Relaxed surfaces of NiZnGe6Cu16 (Pm)

Miller indices refer to the conventional cell with roughly a = 15.7 Å, b = 4.2 Å, c = 4.6 Å, beta = 90.1°. A slab's termination, or an adsorbate's site, needn't be the most stable one. Unless it was free, the lattice is the bulk crystal's, which may come from another functional.

A (001) slab (32 Cu, 12 Ge, 2 Ni and 2 Zn atoms), relaxed in RPBE with the first 24 atoms held:
48
Lattice="4.2581 0 0 0 16.0228 0 0 0 22.1936" pbc="T T F"
Cu 0 0.032 9.447
Cu 0 2.672 9.423
Cu 0 5.372 9.413
Cu 0 8.019 9.398
Cu 0 10.735 9.527
Cu 0 13.364 9.514
Ge 2.129 1.374 10.226
Cu 2.129 4.024 10.235
Ge 2.129 6.684 10.192
Cu 2.129 9.336 10.268
Cu 2.129 14.763 10.303
Ge 2.129 12.138 10.421
Cu 0 1.35 11.8
Ge 0 4.034 11.817
Cu 0 6.714 11.773
Ge 0 9.413 11.81
Ni 0 12.024 11.841
Ge 0 14.633 11.889
Cu 2.129 0.032 12.63
Cu 2.129 2.707 12.607
Cu 2.129 5.369 12.593
Cu 2.129 8.067 12.597
Cu 2.129 13.426 12.736
Zn 2.129 10.783 12.768
Ge 0 4.017 7.146
Ge 0 9.411 7.141
Cu 0 1.31 7.249
Cu 0 6.701 7.233
Ge 0 14.591 7.21
Ni 0 12.049 7.347
Zn 2.129 10.825 7.774
Cu 2.129 2.692 7.865
Cu 2.129 5.325 7.859
Cu 2.129 8.089 7.861
Cu 2.129 16.001 7.89
Cu 2.129 13.4 7.973
Cu 0 5.419 14.148
Cu 0 0.074 14.188
Cu 0 2.692 14.162
Cu 0 8.049 14.163
Cu 0 10.779 14.315
Cu 0 13.372 14.264
Cu 2.129 4.053 14.789
Ge 2.129 1.4 14.907
Ge 2.129 6.709 14.875
Cu 2.129 9.36 14.874
Cu 2.129 14.788 14.882
Ge 2.129 12.143 15.138

A (001) slab (32 Cu, 12 Ge, 2 Ni and 2 Zn atoms), relaxed in RPBE with the first 24 atoms held:
48
Lattice="4.2581 0 0 0 16.0228 0 0 0 22.1936" pbc="T T F"
Ge 0 4.017 5.896
Ge 0 9.411 5.891
Cu 0 1.31 5.999
Cu 0 6.701 5.983
Ge 0 14.591 5.96
Ni 0 12.049 6.097
Zn 2.129 10.825 6.524
Cu 2.129 2.692 6.615
Cu 2.129 5.325 6.609
Cu 2.129 8.089 6.611
Cu 2.129 16.001 6.64
Cu 2.129 13.4 6.723
Cu 0 8.019 8.148
Cu 0 0.032 8.197
Cu 0 2.672 8.173
Cu 0 5.372 8.163
Cu 0 10.735 8.277
Cu 0 13.364 8.264
Ge 2.129 6.684 8.942
Ge 2.129 1.374 8.976
Cu 2.129 4.024 8.985
Cu 2.129 9.336 9.018
Cu 2.129 14.763 9.053
Ge 2.129 12.138 9.171
Cu 0 1.351 10.566
Ge 0 4.052 10.626
Cu 0 6.755 10.552
Ge 0 9.432 10.596
Ni 0 12.023 10.627
Ge 0 14.632 10.678
Cu 2.129 0.049 11.336
Cu 2.129 2.686 11.294
Cu 2.129 5.423 11.28
Cu 2.129 8.07 11.333
Cu 2.129 13.389 11.463
Zn 2.129 10.798 11.55
Cu 0 0.075 12.935
Cu 0 2.696 12.906
Cu 0 5.433 12.895
Cu 0 8.064 12.932
Cu 0 13.373 13.023
Cu 0 10.78 13.103
Cu 2.129 4.063 13.479
Ge 2.129 1.408 13.618
Ge 2.129 6.708 13.606
Cu 2.129 9.356 13.642
Cu 2.129 14.791 13.599
Ge 2.129 12.162 13.909

A (001) slab (32 Cu, 12 Ge, 2 Ni and 2 Zn atoms), relaxed in RPBE with the first 24 atoms held:
48
Lattice="4.2581 0 0 0 16.0228 0 0 0 22.1936" pbc="T T F"
Ge 2.129 12.143 5.806
Ge 2.129 1.4 6.037
Ge 2.129 6.709 6.069
Cu 2.129 9.36 6.069
Cu 2.129 14.788 6.062
Cu 2.129 4.053 6.155
Cu 0 10.779 6.629
Cu 0 13.372 6.68
Cu 0 0.074 6.756
Cu 0 2.692 6.782
Cu 0 5.419 6.795
Cu 0 8.049 6.781
Zn 2.129 10.783 8.176
Cu 2.129 13.426 8.208
Cu 2.129 0.032 8.314
Cu 2.129 2.707 8.337
Cu 2.129 8.067 8.347
Cu 2.129 5.369 8.351
Cu 0 1.35 9.144
Ge 0 4.034 9.127
Ge 0 9.413 9.134
Ni 0 12.024 9.103
Ge 0 14.633 9.054
Cu 0 6.714 9.171
Ge 2.129 12.06 10.613
Cu 2.129 14.708 10.642
Cu 2.129 4.023 10.715
Cu 2.129 9.4 10.745
Ge 2.129 1.353 10.766
Ge 2.129 6.714 10.819
Cu 0 5.351 11.449
Cu 0 13.37 11.374
Cu 0 16.004 11.415
Cu 0 2.696 11.452
Cu 0 8.082 11.475
Cu 0 10.712 11.453
Cu 2.129 13.389 12.974
Cu 2.129 15.988 13.031
Cu 2.129 2.686 13.065
Cu 2.129 5.318 13.071
Cu 2.129 8.088 13.091
Zn 2.129 10.833 13.327
Cu 0 1.298 13.622
Cu 0 6.696 13.64
Ni 0 12.08 13.586
Ge 0 4.012 13.746
Ge 0 14.602 13.693
Ge 0 9.384 13.797

A (001) slab with H added as an adsorbate (64 Cu, 24 Ge, 1 H, 4 Ni and 4 Zn atoms), relaxed in RPBE with the first 48 atoms held:
97
Lattice="8.5161 0 0 0 16.0228 0 0 0 22.1936" pbc="T T F"
Ge 2.129 12.143 5.806
Ge 6.387 12.143 5.806
Ge 2.129 1.4 6.037
Ge 6.387 1.4 6.037
Ge 2.129 6.709 6.069
Ge 6.387 6.709 6.069
Cu 2.129 9.36 6.069
Cu 6.387 9.36 6.069
Cu 2.129 14.788 6.062
Cu 6.387 14.788 6.062
Cu 2.129 4.053 6.155
Cu 6.387 4.053 6.155
Cu 0 10.779 6.629
Cu 4.258 10.779 6.629
Cu 0 13.372 6.68
Cu 4.258 13.372 6.68
Cu 0 0.074 6.756
Cu 4.258 0.074 6.756
Cu 0 2.692 6.782
Cu 4.258 2.692 6.782
Cu 0 5.419 6.795
Cu 4.258 5.419 6.795
Cu 0 8.049 6.781
Cu 4.258 8.049 6.781
Zn 2.129 10.783 8.176
Zn 6.387 10.783 8.176
Cu 2.129 13.426 8.208
Cu 6.387 13.426 8.208
Cu 2.129 0.032 8.314
Cu 6.387 0.032 8.314
Cu 2.129 2.707 8.337
Cu 6.387 2.707 8.337
Cu 2.129 8.067 8.347
Cu 6.387 8.067 8.347
Cu 2.129 5.369 8.351
Cu 6.387 5.369 8.351
Cu 0 1.35 9.144
Cu 4.258 1.35 9.144
Ge 0 4.034 9.127
Ge 4.258 4.034 9.127
Ge 0 9.413 9.134
Ge 4.258 9.413 9.134
Ni 0 12.024 9.103
Ni 4.258 12.024 9.103
Ge 0 14.633 9.054
Ge 4.258 14.633 9.054
Cu 0 6.714 9.171
Cu 4.258 6.714 9.171
Ge 2.129 12.071 10.619
Ge 6.385 12.067 10.61
Cu 6.385 14.724 10.645
Ge 2.131 1.348 10.747
Cu 2.13 3.99 10.735
Cu 6.384 4.007 10.708
Cu 2.129 9.404 10.73
Cu 6.385 9.411 10.718
Cu 2.131 14.741 10.681
Ge 6.389 1.349 10.755
Ge 2.13 6.713 10.829
Ge 6.384 6.726 10.803
Cu 4.257 5.359 11.419
Cu 8.513 5.363 11.41
Cu 8.514 8.09 11.447
Cu 0 10.714 11.421
Cu 4.256 10.714 11.431
Cu 0.002 13.364 11.351
Cu 4.253 13.367 11.357
Cu 0.008 16.011 11.421
Cu 4.259 16.012 11.437
Cu 0.008 2.69 11.451
Cu 4.255 2.688 11.465
Cu 4.258 8.091 11.453
Cu 6.383 5.325 13.048
Cu 2.133 13.414 12.987
Cu 6.384 13.385 12.953
Cu 6.426 2.685 13.087
Cu 2.134 5.288 13.072
Cu 2.13 8.093 13.076
Cu 6.385 8.102 13.072
Cu 6.429 15.994 13.061
Cu 2.154 2.704 13.174
Cu 2.157 15.977 13.15
Zn 2.134 10.841 13.277
Zn 6.382 10.818 13.292
Cu 4.323 1.304 13.64
Cu 4.258 6.706 13.609
Cu 8.514 6.714 13.605
Ni 8.51 12.049 13.562
Ni 4.264 12.066 13.569
Cu 0.034 1.304 13.671
Ge 4.291 4.042 13.721
Ge 8.503 4.074 13.7
Ge 4.284 14.588 13.68
Ge 8.507 14.56 13.661
Ge 0.004 9.387 13.769
Ge 4.254 9.383 13.787
H 1.767 1.322 14.141

A (001) slab with H added as an adsorbate (64 Cu, 24 Ge, 1 H, 4 Ni and 4 Zn atoms), relaxed in RPBE with the first 48 atoms held:
97
Lattice="8.5161 0 0 0 16.0228 0 0 0 22.1936" pbc="T T F"
Ge 0 4.017 5.896
Ge 4.258 4.017 5.896
Ge 0 9.411 5.891
Ge 4.258 9.411 5.891
Cu 0 1.31 5.999
Cu 4.258 1.31 5.999
Cu 0 6.701 5.983
Cu 4.258 6.701 5.983
Ge 0 14.591 5.96
Ge 4.258 14.591 5.96
Ni 0 12.049 6.097
Ni 4.258 12.049 6.097
Zn 2.129 10.825 6.524
Zn 6.387 10.825 6.524
Cu 2.129 2.692 6.615
Cu 6.387 2.692 6.615
Cu 2.129 5.325 6.609
Cu 6.387 5.325 6.609
Cu 2.129 8.089 6.611
Cu 6.387 8.089 6.611
Cu 2.129 16.001 6.64
Cu 6.387 16.001 6.64
Cu 2.129 13.4 6.723
Cu 6.387 13.4 6.723
Cu 0 8.019 8.148
Cu 4.258 8.019 8.148
Cu 0 0.032 8.197
Cu 4.258 0.032 8.197
Cu 0 2.672 8.173
Cu 4.258 2.672 8.173
Cu 0 5.372 8.163
Cu 4.258 5.372 8.163
Cu 0 10.735 8.277
Cu 4.258 10.735 8.277
Cu 0 13.364 8.264
Cu 4.258 13.364 8.264
Ge 2.129 6.684 8.942
Ge 6.387 6.684 8.942
Ge 2.129 1.374 8.976
Ge 6.387 1.374 8.976
Cu 2.129 4.024 8.985
Cu 6.387 4.024 8.985
Cu 2.129 9.336 9.018
Cu 6.387 9.336 9.018
Cu 2.129 14.763 9.053
Cu 6.387 14.763 9.053
Ge 2.129 12.138 9.171
Ge 6.387 12.138 9.171
Cu 4.258 1.359 10.546
Cu 0 1.359 10.556
Ge 4.258 4.049 10.614
Ge 8.514 4.06 10.639
Cu 4.259 6.788 10.555
Cu 8.51 6.797 10.581
Ge 4.255 9.444 10.59
Ge 8.513 9.433 10.582
Ni 4.258 12.013 10.62
Ni 8.513 11.983 10.65
Ge 0 14.649 10.678
Ge 4.26 14.656 10.66
Cu 2.13 5.418 11.24
Cu 6.384 5.421 11.249
Cu 2.129 0.066 11.316
Cu 6.388 0.064 11.321
Cu 2.127 2.69 11.267
Cu 6.387 2.689 11.272
Cu 2.116 8.083 11.344
Cu 6.385 8.088 11.361
Cu 2.129 13.415 11.42
Cu 6.39 13.411 11.426
Zn 2.124 10.805 11.557
Zn 6.38 10.805 11.565
Cu 4.261 0.104 12.923
Cu 8.515 0.087 12.931
Cu 4.259 2.699 12.889
Cu 8.514 2.697 12.896
Cu 4.26 5.44 12.869
Cu 8.509 5.467 12.892
Cu 4.216 8.078 12.983
Cu 4.264 13.399 12.992
Cu 8.514 13.379 13.019
Cu 8.485 8.043 13.057
Cu 4.217 10.794 13.138
Cu 8.493 10.832 13.207
Cu 2.129 4.057 13.448
Cu 6.384 4.063 13.451
Ge 2.131 1.43 13.598
Ge 6.385 1.428 13.606
Ge 2.14 6.661 13.566
Ge 6.352 6.688 13.59
Cu 2.136 14.829 13.571
Cu 6.383 14.816 13.576
Cu 2.091 9.361 13.68
Cu 6.322 9.369 13.655
Ge 2.147 12.244 13.847
Ge 6.356 12.207 13.868
H 0.335 9.402 14.087

A (001) slab with H added as an adsorbate (64 Cu, 24 Ge, 1 H, 4 Ni and 4 Zn atoms), relaxed in RPBE with the first 48 atoms held:
97
Lattice="8.5161 0 0 0 16.0228 0 0 0 22.1936" pbc="T T F"
Ge 2.129 12.143 5.806
Ge 6.387 12.143 5.806
Ge 2.129 1.4 6.037
Ge 6.387 1.4 6.037
Ge 2.129 6.709 6.069
Ge 6.387 6.709 6.069
Cu 2.129 9.36 6.069
Cu 6.387 9.36 6.069
Cu 2.129 14.788 6.062
Cu 6.387 14.788 6.062
Cu 2.129 4.053 6.155
Cu 6.387 4.053 6.155
Cu 0 10.779 6.629
Cu 4.258 10.779 6.629
Cu 0 13.372 6.68
Cu 4.258 13.372 6.68
Cu 0 0.074 6.756
Cu 4.258 0.074 6.756
Cu 0 2.692 6.782
Cu 4.258 2.692 6.782
Cu 0 5.419 6.795
Cu 4.258 5.419 6.795
Cu 0 8.049 6.781
Cu 4.258 8.049 6.781
Zn 2.129 10.783 8.176
Zn 6.387 10.783 8.176
Cu 2.129 13.426 8.208
Cu 6.387 13.426 8.208
Cu 2.129 0.032 8.314
Cu 6.387 0.032 8.314
Cu 2.129 2.707 8.337
Cu 6.387 2.707 8.337
Cu 2.129 8.067 8.347
Cu 6.387 8.067 8.347
Cu 2.129 5.369 8.351
Cu 6.387 5.369 8.351
Cu 0 1.35 9.144
Cu 4.258 1.35 9.144
Ge 0 4.034 9.127
Ge 4.258 4.034 9.127
Ge 0 9.413 9.134
Ge 4.258 9.413 9.134
Ni 0 12.024 9.103
Ni 4.258 12.024 9.103
Ge 0 14.633 9.054
Ge 4.258 14.633 9.054
Cu 0 6.714 9.171
Cu 4.258 6.714 9.171
Ge 2.129 12.069 10.619
Ge 6.387 12.068 10.611
Cu 6.387 14.728 10.649
Ge 2.129 1.349 10.738
Cu 2.129 3.992 10.734
Cu 6.387 4.005 10.711
Cu 2.129 9.405 10.73
Cu 6.387 9.412 10.715
Cu 2.129 14.741 10.678
Ge 6.387 1.349 10.754
Ge 2.129 6.715 10.825
Ge 6.387 6.726 10.804
Cu 4.26 5.362 11.414
Cu 8.515 5.362 11.414
Cu -0.001 8.091 11.449
Cu 4.259 8.091 11.449
Cu 0 10.714 11.426
Cu 4.258 10.714 11.426
Cu 0.002 13.367 11.353
Cu 4.256 13.367 11.353
Cu 0.001 16.015 11.432
Cu 4.257 16.015 11.432
Cu 0.003 2.688 11.461
Cu 4.255 2.688 11.461
Cu 6.387 5.319 13.048
Cu 2.129 13.405 12.982
Cu 6.387 13.394 12.956
Cu 2.129 2.729 13.149
Cu 6.387 2.674 13.1
Cu 2.129 5.304 13.07
Cu 2.129 8.092 13.077
Cu 6.387 8.105 13.069
Cu 2.129 15.958 13.122
Cu 6.387 16.007 13.075
Zn 2.129 10.838 13.279
Zn 6.387 10.824 13.299
Cu 4.263 6.711 13.607
Cu 8.512 6.711 13.607
Ni 4.263 12.059 13.564
Ni 8.511 12.059 13.564
Cu 0.023 1.306 13.661
Cu 4.235 1.306 13.661
Ge 4.282 4.06 13.711
Ge 8.492 4.06 13.711
Ge 4.275 14.576 13.67
Ge 8.499 14.576 13.67
Ge 0.003 9.386 13.777
Ge 4.255 9.386 13.777
H 2.129 1.324 14.118

A (001) slab with H added as an adsorbate (64 Cu, 24 Ge, 1 H, 4 Ni and 4 Zn atoms), relaxed in RPBE with the first 48 atoms held:
97
Lattice="8.5161 0 0 0 16.0228 0 0 0 22.1936" pbc="T T F"
Ge 0 4.017 5.896
Ge 4.258 4.017 5.896
Ge 0 9.411 5.891
Ge 4.258 9.411 5.891
Cu 0 1.31 5.999
Cu 4.258 1.31 5.999
Cu 0 6.701 5.983
Cu 4.258 6.701 5.983
Ge 0 14.591 5.96
Ge 4.258 14.591 5.96
Ni 0 12.049 6.097
Ni 4.258 12.049 6.097
Zn 2.129 10.825 6.524
Zn 6.387 10.825 6.524
Cu 2.129 2.692 6.615
Cu 6.387 2.692 6.615
Cu 2.129 5.325 6.609
Cu 6.387 5.325 6.609
Cu 2.129 8.089 6.611
Cu 6.387 8.089 6.611
Cu 2.129 16.001 6.64
Cu 6.387 16.001 6.64
Cu 2.129 13.4 6.723
Cu 6.387 13.4 6.723
Cu 0 8.019 8.148
Cu 4.258 8.019 8.148
Cu 0 0.032 8.197
Cu 4.258 0.032 8.197
Cu 0 2.672 8.173
Cu 4.258 2.672 8.173
Cu 0 5.372 8.163
Cu 4.258 5.372 8.163
Cu 0 10.735 8.277
Cu 4.258 10.735 8.277
Cu 0 13.364 8.264
Cu 4.258 13.364 8.264
Ge 2.129 6.684 8.942
Ge 6.387 6.684 8.942
Ge 2.129 1.374 8.976
Ge 6.387 1.374 8.976
Cu 2.129 4.024 8.985
Cu 6.387 4.024 8.985
Cu 2.129 9.336 9.018
Cu 6.387 9.336 9.018
Cu 2.129 14.763 9.053
Cu 6.387 14.763 9.053
Ge 2.129 12.138 9.171
Ge 6.387 12.138 9.171
Cu 0 6.756 10.543
Cu 4.258 6.756 10.543
Cu 4.261 1.341 10.562
Cu 8.514 1.341 10.562
Ge 0.002 4.045 10.619
Ge 4.256 4.045 10.619
Ge 0.024 9.444 10.611
Ge 4.234 9.444 10.611
Ni 4.265 12.019 10.589
Ni 8.509 12.019 10.589
Ge 4.266 14.631 10.692
Ge 8.509 14.631 10.692
Cu 6.387 0.043 11.343
Cu 2.129 0.054 11.334
Cu 2.129 2.687 11.282
Cu 6.387 2.688 11.283
Cu 2.129 5.419 11.268
Cu 6.387 5.413 11.267
Cu 2.129 8.072 11.331
Cu 6.387 8.068 11.325
Cu 2.129 13.426 11.399
Zn 6.387 10.777 11.528
Cu 6.387 13.38 11.471
Zn 2.129 10.872 11.609
Cu 0 2.68 12.905
Cu 4.258 2.68 12.905
Cu 0.001 5.433 12.888
Cu 4.257 5.433 12.888
Cu 4.261 8.046 12.938
Cu 8.513 8.046 12.938
Cu 0 0.074 12.954
Cu 4.258 0.074 12.954
Cu 0.032 13.335 13.042
Cu 4.226 13.335 13.042
Cu 0.009 10.78 13.132
Cu 4.249 10.78 13.132
Cu 2.129 4.058 13.467
Cu 6.387 4.057 13.471
Ge 2.129 1.408 13.609
Ge 6.387 1.411 13.611
Ge 2.129 6.697 13.6
Ge 6.387 6.692 13.595
Cu 2.129 9.346 13.622
Cu 6.387 9.347 13.626
Cu 2.129 14.76 13.576
Cu 6.387 14.775 13.599
Ge 6.387 12.136 13.85
Ge 2.129 12.15 14.063
H 2.129 12.069 15.636
